Relaxed structures from a DFT study of Ge on Ga's site at the coherent twin boundary on (111) in GaSb (F-43m)

They can include metastable forms and reference structures, such as a clean host or a free molecule. Learned potentials proposed many of the starting structures, and made any amorphous part.

A guest at one site (Ga119GeSb120, charge +1), relaxed in r2SCAN:
240
Lattice="13.009 -7.5107 0 0 15.0215 0 0 0 35.4334" pbc="T T T"
Sb 6.508 -3.758 2.635
Sb 10.843 -3.757 2.646
Sb 4.346 -0.006 2.626
Sb 8.677 -0.002 2.635
Sb 2.168 3.766 2.626
Sb 6.502 3.754 2.646
Sb 10.837 3.752 2.635
Sb -0.001 7.515 2.635
Sb 4.337 7.515 2.635
Sb 8.668 7.509 2.635
Sb 12.999 7.505 2.626
Sb 2.168 11.269 2.646
Ga 6.514 -1.257 3.514
Ga 10.846 -1.251 3.522
Ga 2.169 -1.234 3.493
Ga 0.015 2.495 3.494
Ga 4.322 2.495 3.494
Ga 8.672 2.499 3.522
Ga 13.006 2.507 3.522
Ga 2.169 6.269 3.514
Ga 6.5 6.26 3.522
Ga 10.833 6.254 3.515
Ga 4.34 10.018 3.522
Ga 8.675 10.01 3.522
Sb 8.679 -5.009 6.176
Sb 12.991 -4.997 6.17
Sb 6.517 -1.259 6.169
Sb 10.845 -1.257 6.176
Sb 4.353 2.514 6.17
Sb 8.665 2.502 6.176
Sb 2.168 6.274 6.169
Sb 6.499 6.254 6.176
Sb 10.828 6.252 6.169
Sb 0.001 10.021 6.176
Sb 4.334 10.022 6.176
Sb 2.168 13.749 6.17
Ga 4.365 -2.501 7.089
Ga 8.682 -2.508 7.079
Ga 6.517 1.226 7.089
Ge 2.168 1.252 7.066
Ga 10.841 1.253 7.076
Ga 0.017 5.032 7.089
Ga 4.32 5.032 7.089
Ga 8.664 5.003 7.078
Ga 12.981 5.01 7.089
Ga 10.829 8.737 7.089
Ga 2.168 8.773 7.078
Ga 6.505 8.763 7.076
Sb 8.673 -2.504 9.746
Sb 10.84 1.252 9.744
Sb 8.671 5.007 9.746
Sb 2.167 8.764 9.746
Sb 6.504 8.763 9.744
Sb 4.347 -2.51 9.751
Sb 6.515 1.245 9.751
Sb 2.167 1.252 9.761
Sb -0.001 5.02 9.751
Sb 4.335 5.02 9.751
Sb 12.997 5.001 9.752
Sb 10.829 8.756 9.751
Ga 12.981 -4.992 10.625
Ga 6.509 -1.256 10.648
Ga 10.833 -1.247 10.641
Ga 4.361 2.519 10.625
Ga 8.679 2.507 10.641
Ga 13.007 2.495 10.641
Ga 2.167 6.266 10.648
Ga 6.51 6.264 10.641
Ga 10.833 6.255 10.648
Ga 4.336 10.006 10.641
Ga 8.664 10.017 10.641
Ga 2.167 13.739 10.625
Sb 8.672 -5.008 13.287
Sb 6.508 -1.253 13.293
Sb 10.842 -1.25 13.287
Sb 2.168 -1.244 13.277
Sb 0.006 2.501 13.278
Sb 4.33 2.501 13.278
Sb 8.673 2.503 13.287
Sb 13.008 2.505 13.287
Sb 2.168 6.263 13.293
Sb 6.504 6.26 13.288
Sb 10.838 6.258 13.293
Sb 4.338 10.015 13.287
Ga 6.505 -3.757 14.175
Ga 10.842 -3.756 14.165
Ga 4.338 -0.001 14.169
Ga 8.674 0 14.175
Ga 13.007 0.002 14.175
Ga 2.168 3.758 14.169
Ga 6.503 3.755 14.165
Ga 10.839 3.754 14.175
Ga 4.337 7.513 14.175
Ga 8.67 7.511 14.175
Ga 13.006 7.51 14.169
Ga 2.168 11.268 14.164
Sb 6.505 -3.756 16.825
Sb 10.844 -3.757 16.818
Sb 0.001 0.001 16.821
Sb 4.336 0.001 16.821
Sb 8.674 0 16.825
Sb 2.168 3.754 16.821
Sb 6.502 3.754 16.818
Sb 10.841 3.755 16.825
Sb 0 7.512 16.825
Sb 4.337 7.512 16.825
Sb 8.672 7.511 16.825
Sb 2.168 11.27 16.818
Ga 10.841 -6.259 17.706
Ga 4.336 -2.503 17.706
Ga 8.675 -2.505 17.705
Ga 2.168 1.252 17.707
Ga 6.504 1.252 17.706
Ga 10.841 1.252 17.71
Ga 0 5.007 17.706
Ga 4.336 5.007 17.706
Ga 8.67 5.006 17.705
Ga 2.168 8.765 17.705
Ga 6.504 8.763 17.71
Ga 0 12.518 17.706
Sb 10.842 -6.259 20.359
Sb 4.336 -2.503 20.358
Sb 8.675 -2.504 20.358
Sb 2.169 1.252 20.359
Sb 6.504 1.252 20.359
Sb 10.841 1.252 20.361
Sb 0.001 5.007 20.359
Sb 4.336 5.007 20.359
Sb 8.671 5.006 20.358
Sb 2.169 8.764 20.358
Sb 6.505 8.763 20.361
Sb 0.001 12.519 20.359
Ga 8.673 -5.008 21.242
Ga 2.168 -1.252 21.242
Ga 6.505 -1.253 21.24
Ga 10.841 -1.253 21.242
Ga 0 2.503 21.242
Ga 4.336 2.503 21.242
Ga 8.672 2.503 21.242
Ga 2.168 6.26 21.24
Ga 6.504 6.258 21.242
Ga 10.84 6.258 21.24
Ga 0 10.015 21.242
Ga 4.336 10.015 21.242
Sb 8.673 -5.007 23.894
Sb 2.169 -1.252 23.895
Sb 6.505 -1.252 23.893
Sb 10.842 -1.252 23.894
Sb 0.001 2.503 23.895
Sb 4.337 2.503 23.895
Sb 8.673 2.503 23.894
Sb 2.169 6.259 23.893
Sb 6.505 6.259 23.894
Sb 10.841 6.259 23.893
Sb 0.001 10.014 23.894
Sb 4.337 10.015 23.894
Ga 6.504 -3.756 24.78
Ga 10.841 -3.756 24.78
Ga -0.001 -0.001 24.781
Ga 4.337 -0.001 24.781
Ga 8.672 -0.001 24.78
Ga 2.168 3.756 24.781
Ga 6.504 3.755 24.78
Ga 10.84 3.755 24.78
Ga 0 7.51 24.78
Ga 4.336 7.51 24.78
Ga 8.673 7.51 24.78
Ga 2.168 11.266 24.78
Sb 6.506 -3.755 27.453
Sb 10.842 -3.755 27.453
Sb 0.001 0 27.454
Sb 4.338 0 27.454
Sb 8.674 0 27.453
Sb 2.169 3.756 27.454
Sb 6.506 3.755 27.453
Sb 10.842 3.756 27.453
Sb 0.001 7.511 27.453
Sb 4.337 7.511 27.453
Sb 8.674 7.511 27.453
Sb 2.169 11.266 27.453
Ga 8.675 -5.007 28.337
Ga 2.17 -1.252 28.337
Ga 6.507 -1.252 28.339
Ga 10.843 -1.252 28.337
Ga 0.002 2.504 28.337
Ga 4.338 2.504 28.337
Ga 8.675 2.504 28.337
Ga 2.17 6.26 28.339
Ga 6.507 6.259 28.337
Ga 10.842 6.259 28.339
Ga 0.002 10.015 28.337
Ga 4.338 10.015 28.337
Sb 8.673 -5.008 30.991
Sb 2.169 -1.253 30.991
Sb 6.507 -1.253 30.994
Sb 10.841 -1.252 30.991
Sb 0 2.503 30.991
Sb 4.337 2.503 30.991
Sb 8.673 2.503 30.991
Sb 2.169 6.26 30.994
Sb 6.505 6.259 30.991
Sb 10.84 6.257 30.994
Sb 0 10.014 30.991
Sb 4.337 10.014 30.991
Ga 10.841 -6.259 31.87
Ga 4.338 -2.505 31.87
Ga 8.676 -2.505 31.874
Ga 2.169 1.251 31.867
Ga 6.506 1.252 31.87
Ga 10.842 1.252 31.87
Ga 0.001 5.007 31.87
Ga 4.338 5.007 31.87
Ga 8.671 5.006 31.874
Ga 2.169 8.765 31.874
Ga 6.506 8.762 31.87
Ga 0.001 12.517 31.87
Sb 4.338 -2.506 34.528
Sb 8.677 -2.506 34.533
Sb 2.169 1.251 34.525
Sb 6.507 1.251 34.528
Sb 10.841 1.251 34.528
Sb -0.001 5.009 34.528
Sb 4.338 5.009 34.528
Sb 8.669 5.004 34.533
Sb 13.008 5.005 34.528
Sb 2.168 8.767 34.533
Sb 6.505 8.762 34.528
Sb 10.838 8.762 34.528
Ga 6.508 -3.757 35.41
Ga 10.847 -3.759 35.415
Ga 0 -0.001 35.399
Ga 4.338 -0.001 35.399
Ga 8.676 -0.002 35.41
Ga 2.169 3.757 35.399
Ga 6.5 3.752 35.415
Ga 10.839 3.754 35.41
Ga 0.001 7.513 35.41
Ga 4.337 7.513 35.41
Ga 8.671 7.509 35.41
Ga 2.169 11.272 35.415

A guest at one site (Ga119GeSb120, charge +1), relaxed in r2SCAN:
240
Lattice="13.009 -7.5107 0 0 15.0215 0 0 0 35.4334" pbc="T T T"
Sb 6.503 -3.755 2.637
Sb 10.839 -3.756 2.637
Sb 4.334 -0.004 2.631
Sb 8.671 -0.001 2.635
Sb 13.008 0 2.637
Sb 2.163 3.757 2.631
Sb 6.505 3.757 2.631
Sb 10.838 3.754 2.637
Sb 4.334 7.512 2.635
Sb 8.669 7.511 2.637
Sb 13.006 7.51 2.635
Sb 2.165 11.267 2.637
Ga 8.671 -5.007 3.518
Ga 10.84 -1.252 3.515
Ga 2.165 -1.25 3.515
Ga 6.504 -1.25 3.515
Ga -0.001 2.502 3.515
Ga 4.334 2.504 3.492
Ga 8.67 2.502 3.515
Ga 13.007 2.504 3.518
Ga 2.169 6.259 3.515
Ga 6.501 6.259 3.515
Ga 10.838 6.259 3.515
Ga 4.335 10.015 3.515
Sb 13.004 -5.006 6.175
Sb 6.502 -1.255 6.175
Sb 10.837 -1.251 6.171
Sb 4.334 2.503 6.154
Sb 8.672 2.505 6.175
Sb 13.006 2.503 6.175
Sb 2.163 6.26 6.175
Sb 6.505 6.26 6.175
Sb 10.84 6.259 6.171
Sb 4.334 10.012 6.171
Sb 8.67 10.014 6.175
Sb 2.166 13.767 6.175
Ga 2.174 1.256 7.037
Ga 6.494 1.256 7.037
Ga 4.335 4.998 7.037
Ga 8.673 -2.503 7.061
Ga 13.005 -2.502 7.057
Ga 10.84 1.25 7.061
Ga 8.673 5.009 7.058
Ga 13.005 5.007 7.061
Ga 2.167 8.764 7.061
Ga 6.502 8.764 7.061
Ga 10.838 8.761 7.061
Ga 4.334 12.515 7.057
Sb 10.848 -6.258 9.735
Sb 8.666 -2.498 9.735
Sb 12.994 -2.496 9.732
Sb 2.152 1.243 9.734
Sb 6.517 1.243 9.734
Sb 10.831 1.253 9.735
Sb 4.335 5.023 9.734
Sb 8.685 5.014 9.732
Sb 2.169 8.754 9.735
Sb 6.5 8.754 9.735
Sb 0.004 12.524 9.735
Sb 4.335 12.501 9.732
Ga 12.995 -4.981 10.649
Ga 6.486 -1.277 10.649
Ga 10.828 -1.247 10.639
Ge 4.334 2.502 10.635
Ga 8.683 2.529 10.649
Ga 13.007 2.502 10.633
Ga 2.137 6.255 10.649
Ga 6.532 6.255 10.649
Ga 10.849 6.264 10.639
Ga 4.334 10.001 10.639
Ga 8.67 10.013 10.634
Ga 2.183 13.744 10.649
Sb 8.674 -5.007 13.283
Sb 12.999 -5.011 13.291
Sb 6.514 -1.26 13.292
Sb 10.842 -1.252 13.286
Sb 4.338 2.504 13.306
Sb 8.685 2.5 13.292
Sb 2.167 6.27 13.291
Sb 6.508 6.27 13.292
Sb 10.842 6.259 13.286
Sb 0.001 10.014 13.283
Sb 4.337 10.014 13.286
Sb 2.16 13.762 13.292
Ga 10.833 -3.752 14.177
Ga 4.337 -0.033 14.165
Ga 8.678 -0.003 14.18
Ga 13.002 0.005 14.177
Ga 2.141 3.771 14.165
Ga 6.534 3.771 14.165
Ga 10.85 3.759 14.177
Ga 4.337 7.516 14.18
Ga 8.681 7.516 14.177
Ga 13.004 7.507 14.18
Ga 2.168 11.256 14.177
Ga 6.506 11.256 14.177
Sb 6.508 -3.756 16.826
Sb 10.842 -3.757 16.826
Sb 0 -0.001 16.828
Sb 4.338 0.007 16.819
Sb 8.676 -0.001 16.829
Sb 2.176 3.752 16.819
Sb 6.5 3.752 16.819
Sb 10.844 3.754 16.826
Sb 0.002 7.512 16.826
Sb 4.338 7.513 16.828
Sb 8.674 7.512 16.826
Sb 2.169 11.266 16.826
Ga 10.841 -6.259 17.714
Ga 4.338 -2.503 17.705
Ga 8.675 -2.505 17.714
Ga 6.508 1.25 17.711
Ga 2.167 1.25 17.711
Ga 10.843 1.251 17.714
Ga 0.002 5.006 17.704
Ga 4.338 5.01 17.711
Ga 8.673 5.006 17.705
Ga 2.169 8.763 17.714
Ga 6.506 8.763 17.714
Ga 0.001 12.517 17.714
Sb 10.843 -6.259 20.364
Sb 4.339 -2.5 20.358
Sb 8.675 -2.504 20.364
Sb 2.171 1.252 20.362
Sb 6.506 1.252 20.362
Sb 10.843 1.252 20.364
Sb 0.005 5.005 20.357
Sb 4.339 5.006 20.362
Sb 8.672 5.006 20.358
Sb 2.17 8.763 20.364
Sb 6.507 8.763 20.364
Sb 0.002 12.518 20.364
Ga 8.674 -5.007 21.248
Ga 2.17 -1.252 21.246
Ga 6.506 -1.252 21.246
Ga 10.845 -1.253 21.244
Ga 0.002 2.503 21.245
Ga 4.338 2.503 21.247
Ga 8.674 2.503 21.246
Ga 2.17 6.258 21.245
Ga 6.506 6.259 21.246
Ga 10.84 6.257 21.244
Ga 0.002 10.014 21.248
Ga 4.338 10.017 21.244
Sb 8.675 -5.007 23.898
Sb 2.17 -1.251 23.896
Sb 6.506 -1.251 23.896
Sb 10.844 -1.253 23.895
Sb 0.002 2.504 23.896
Sb 4.338 2.504 23.897
Sb 8.674 2.504 23.896
Sb 2.17 6.259 23.896
Sb 6.506 6.259 23.896
Sb 10.841 6.258 23.895
Sb 0.002 10.014 23.898
Sb 4.338 10.016 23.895
Ga 6.506 -3.755 24.784
Ga 10.842 -3.756 24.784
Ga 0.001 -0.001 24.782
Ga 4.338 0 24.785
Ga 8.675 -0.001 24.782
Ga 2.169 3.755 24.785
Ga 6.506 3.755 24.785
Ga 10.842 3.755 24.784
Ga 0.002 7.51 24.784
Ga 4.338 7.511 24.782
Ga 8.674 7.51 24.784
Ga 2.169 11.266 24.784
Sb 6.506 -3.755 27.455
Sb 10.842 -3.755 27.455
Sb 0.001 0 27.454
Sb 4.338 0 27.456
Sb 8.674 0 27.454
Sb 2.17 3.756 27.455
Sb 6.506 3.756 27.456
Sb 10.842 3.756 27.455
Sb 0.001 7.511 27.455
Sb 4.338 7.512 27.454
Sb 8.674 7.511 27.455
Sb 2.17 11.267 27.455
Ga 8.675 -5.006 28.341
Ga 2.17 -1.251 28.341
Ga 6.507 -1.251 28.341
Ga 10.843 -1.251 28.341
Ga 0.002 2.504 28.341
Ga 4.338 2.504 28.341
Ga 8.675 2.504 28.341
Ga 2.17 6.26 28.341
Ga 6.506 6.26 28.341
Ga 10.843 6.26 28.341
Ga 0.002 10.015 28.341
Ga 4.338 10.015 28.341
Sb 8.672 -5.007 30.993
Sb 2.167 -1.252 30.993
Sb 6.504 -1.252 30.993
Sb 10.84 -1.252 30.993
Sb -0.001 2.503 30.993
Sb 4.336 2.504 30.993
Sb 8.673 2.503 30.993
Sb 2.168 6.259 30.993
Sb 6.504 6.259 30.993
Sb 10.841 6.259 30.993
Sb 0 10.014 30.993
Sb 4.336 10.014 30.993
Ga 10.84 -6.259 31.874
Ga 4.336 -2.504 31.873
Ga 8.673 -2.503 31.874
Ga 2.168 1.252 31.873
Ga 6.505 1.252 31.873
Ga 10.841 1.252 31.874
Ga 0 5.008 31.873
Ga 4.336 5.008 31.873
Ga 8.673 5.008 31.873
Ga 2.168 8.763 31.874
Ga 6.505 8.763 31.874
Ga 0 12.518 31.874
Sb 8.672 -2.504 34.531
Sb 13.007 -2.503 34.529
Sb 2.166 1.251 34.529
Sb 6.503 1.251 34.529
Sb 10.84 1.251 34.531
Sb 4.335 5.008 34.529
Sb 8.672 5.008 34.529
Sb 13.007 5.007 34.531
Sb 2.167 8.763 34.531
Sb 6.503 8.763 34.531
Sb 10.839 8.762 34.531
Sb 4.335 12.517 34.529
Ga 13.008 -7.511 35.41
Ga 6.504 -3.754 35.412
Ga 10.84 -3.756 35.412
Ga 4.335 -0.001 35.407
Ga 8.672 0 35.41
Ga 2.166 3.756 35.407
Ga 6.504 3.756 35.407
Ga 10.839 3.755 35.412
Ga 0 7.511 35.412
Ga 4.335 7.511 35.41
Ga 8.671 7.511 35.412
Ga 2.167 11.267 35.412

A guest at one site (Ga119GeSb120, charge +1), relaxed in r2SCAN:
240
Lattice="13.009 -7.5107 0 0 15.0215 0 0 0 35.4334" pbc="T T T"
Sb 10.847 -3.758 2.637
Sb 6.503 -3.749 2.637
Sb 4.336 -0.02 2.634
Sb 8.685 -0.007 2.632
Sb 2.151 3.765 2.634
Sb 6.522 3.765 2.634
Sb 10.834 3.753 2.637
Sb 0.005 7.506 2.637
Sb 4.336 7.526 2.632
Sb 8.668 7.506 2.637
Sb 12.996 7.504 2.632
Sb 2.17 11.273 2.637
Ga 8.673 -5.007 3.534
Ga 12.997 -5.032 3.546
Ga 10.851 -1.257 3.534
Ga 6.534 -1.25 3.546
Ge 4.337 2.504 3.53
Ga 8.686 2.478 3.546
Ga 2.184 6.284 3.546
Ga 6.489 6.284 3.546
Ga 10.832 6.254 3.535
Ga 0.001 10.015 3.534
Ga 4.337 10.026 3.535
Ga 2.14 13.771 3.546
Sb 8.672 -5.007 6.184
Sb 12.998 -5.004 6.189
Sb 6.507 -1.264 6.189
Sb 10.84 -1.252 6.183
Sb 4.336 2.503 6.204
Sb 8.684 2.507 6.189
Sb 2.159 6.267 6.189
Sb 6.513 6.267 6.189
Sb 10.841 6.259 6.183
Sb 0 10.014 6.184
Sb 4.336 10.014 6.183
Sb 2.166 13.758 6.189
Ga 8.681 -2.508 7.082
Ga 13.004 -2.5 7.082
Ga 2.141 1.236 7.067
Ga 6.533 1.236 7.068
Ga 10.849 1.247 7.082
Ga 4.337 5.039 7.067
Ga 8.679 5.01 7.083
Ga 13.001 5.003 7.082
Ga 2.169 8.772 7.082
Ga 6.505 8.772 7.082
Ga 10.833 8.758 7.082
Ga 4.337 12.512 7.083
Sb 8.673 -2.505 9.748
Sb 13.007 -2.503 9.748
Sb 2.172 1.254 9.739
Sb 6.499 1.254 9.739
Sb 10.841 1.251 9.748
Sb 4.336 5.001 9.739
Sb 8.673 5.007 9.748
Sb 13.007 5.006 9.748
Sb 2.167 8.763 9.748
Sb 6.504 8.763 9.748
Sb 10.839 8.761 9.748
Sb 4.336 12.516 9.748
Ga 6.503 -1.253 10.631
Ga 10.839 -1.252 10.638
Ga -0.001 2.503 10.631
Ga 4.335 2.503 10.637
Ga 8.671 2.503 10.631
Ga 13.008 2.503 10.638
Ga 2.167 6.258 10.631
Ga 6.503 6.258 10.631
Ga 10.841 6.259 10.638
Ga 4.335 10.012 10.638
Ga 8.671 10.013 10.638
Ga 2.167 13.769 10.631
Sb 8.673 -5.007 13.285
Sb 10.841 -1.252 13.285
Sb 2.168 -1.25 13.281
Sb 6.505 -1.25 13.281
Sb 0.002 2.502 13.281
Sb 4.337 2.503 13.285
Sb 8.671 2.502 13.281
Sb 2.17 6.258 13.281
Sb 6.503 6.258 13.281
Sb 10.841 6.259 13.285
Sb 0 10.014 13.285
Sb 4.336 10.015 13.285
Ga 6.504 -3.754 14.166
Ga 10.842 -3.757 14.166
Ga -0.001 0 14.168
Ga 4.336 -0.001 14.166
Ga 8.673 -0.001 14.168
Ga 2.167 3.756 14.166
Ga 6.505 3.755 14.166
Ga 10.839 3.754 14.166
Ga 0.001 7.51 14.166
Ga 4.336 7.511 14.168
Ga 8.671 7.51 14.166
Ga 2.168 11.267 14.166
Sb 6.505 -3.754 16.819
Sb 10.842 -3.756 16.819
Sb 0 0 16.82
Sb 4.337 0 16.819
Sb 8.673 0 16.82
Sb 2.168 3.755 16.819
Sb 6.505 3.755 16.819
Sb 10.84 3.755 16.819
Sb 0.001 7.51 16.819
Sb 4.337 7.511 16.82
Sb 8.672 7.51 16.819
Sb 2.168 11.267 16.819
Ga 10.84 -6.26 17.702
Ga 4.336 -2.504 17.703
Ga 8.673 -2.504 17.702
Ga 2.168 1.251 17.702
Ga 6.504 1.251 17.703
Ga 10.841 1.251 17.702
Ga 0 5.007 17.703
Ga 4.336 5.007 17.702
Ga 8.672 5.007 17.703
Ga 2.168 8.763 17.702
Ga 6.504 8.763 17.702
Ga -0.001 12.517 17.702
Sb 10.841 -6.259 20.356
Sb 4.337 -2.503 20.357
Sb 8.673 -2.504 20.356
Sb 2.168 1.252 20.356
Sb 6.505 1.252 20.356
Sb 10.841 1.252 20.356
Sb 0.001 5.007 20.357
Sb 4.337 5.007 20.356
Sb 8.673 5.007 20.357
Sb 2.168 8.763 20.356
Sb 6.505 8.763 20.356
Sb 0 12.518 20.356
Ga 8.672 -5.008 21.238
Ga 2.167 -1.252 21.238
Ga 6.505 -1.252 21.238
Ga 10.84 -1.252 21.238
Ga -0.001 2.503 21.238
Ga 4.336 2.503 21.238
Ga 8.673 2.503 21.238
Ga 2.168 6.259 21.238
Ga 6.504 6.259 21.238
Ga 10.841 6.259 21.238
Ga 0 10.014 21.238
Ga 4.336 10.014 21.238
Sb 8.673 -5.007 23.891
Sb 2.168 -1.252 23.892
Sb 6.505 -1.252 23.892
Sb 10.841 -1.252 23.891
Sb 0 2.503 23.892
Sb 4.337 2.504 23.892
Sb 8.673 2.503 23.892
Sb 2.169 6.259 23.892
Sb 6.504 6.259 23.892
Sb 10.841 6.259 23.891
Sb 0 10.014 23.891
Sb 4.337 10.014 23.891
Ga 6.504 -3.756 24.777
Ga 10.84 -3.756 24.776
Ga -0.001 -0.001 24.779
Ga 4.336 -0.001 24.776
Ga 8.673 -0.001 24.779
Ga 2.167 3.755 24.776
Ga 6.504 3.755 24.776
Ga 10.84 3.755 24.777
Ga -0.001 7.51 24.776
Ga 4.336 7.511 24.779
Ga 8.672 7.51 24.776
Ga 2.168 11.266 24.777
Sb 6.506 -3.755 27.451
Sb 10.842 -3.755 27.451
Sb -0.001 -0.001 27.454
Sb 4.337 0 27.451
Sb 8.675 0 27.454
Sb 2.169 3.756 27.451
Sb 6.506 3.756 27.451
Sb 10.842 3.756 27.451
Sb 0.001 7.511 27.451
Sb 4.337 7.513 27.454
Sb 8.674 7.511 27.451
Sb 2.169 11.267 27.451
Ga 8.674 -5.006 28.335
Ga 2.17 -1.252 28.335
Ga 6.506 -1.252 28.335
Ga 10.845 -1.252 28.338
Ga 0.001 2.505 28.334
Ga 4.338 2.504 28.332
Ga 8.675 2.505 28.335
Ga 2.169 6.26 28.335
Ga 6.507 6.26 28.335
Ga 10.84 6.258 28.338
Ga 0.002 10.015 28.335
Ga 4.338 10.018 28.338
Sb 8.673 -5.007 30.989
Sb 13.007 -5.007 30.99
Sb 6.506 -1.254 30.99
Sb 10.845 -1.254 30.994
Sb 4.337 2.504 30.987
Sb 8.676 2.503 30.99
Sb 2.168 6.261 30.99
Sb 6.506 6.262 30.99
Sb 10.837 6.257 30.994
Sb 0 10.014 30.989
Sb 4.337 10.019 30.994
Sb 2.167 13.768 30.99
Ga 4.337 -2.497 31.876
Ga 8.676 -2.504 31.87
Ga 2.168 1.252 31.86
Ga 6.507 1.252 31.859
Ga 10.844 1.251 31.87
Ga 0.006 5.004 31.876
Ga 4.337 5.009 31.859
Ga 8.668 5.004 31.876
Ga 13.007 5.007 31.87
Ga 2.169 8.766 31.87
Ga 6.505 8.766 31.87
Ga 10.84 8.761 31.87
Sb 4.337 -2.5 34.54
Sb 8.676 -2.506 34.528
Sb 2.159 1.246 34.52
Sb 6.514 1.247 34.52
Sb 10.845 1.25 34.528
Sb 0.003 5.006 34.54
Sb 4.337 5.018 34.52
Sb 8.67 5.006 34.54
Sb 13.006 5.005 34.528
Sb 2.168 8.767 34.528
Sb 6.505 8.767 34.528
Sb 10.837 8.761 34.528
Ga 6.509 -3.751 35.415
Ga 10.843 -3.759 35.415
Ga 4.337 0.018 35.39
Ga 8.682 -0.004 35.409
Ga 2.184 3.747 35.389
Ga 6.49 3.747 35.389
Ga 10.84 3.751 35.415
Ga 0.006 7.513 35.415
Ga 4.337 7.521 35.409
Ga 8.669 7.513 35.415
Ga 13.001 7.506 35.409
Ga 2.166 11.27 35.415
